Relaxed crystal structures

Cs3Ni2F7 (I4/mmm), relaxed in r2SCAN+U:
{"group": "I4/mmm", "cell": {"a": 4.198, "c": 23.044}, "sites": [["Cs", "2a", 0, 0, 0], ["Cs", "4e", 0, 0, 0.1857], ["Ni", "4e", 0, 0, 0.4098], ["F", "2b", 0, 0, 0.5], ["F", "4e", 0, 0, 0.324], ["F", "8g", 0, 0.5, 0.0923]]}
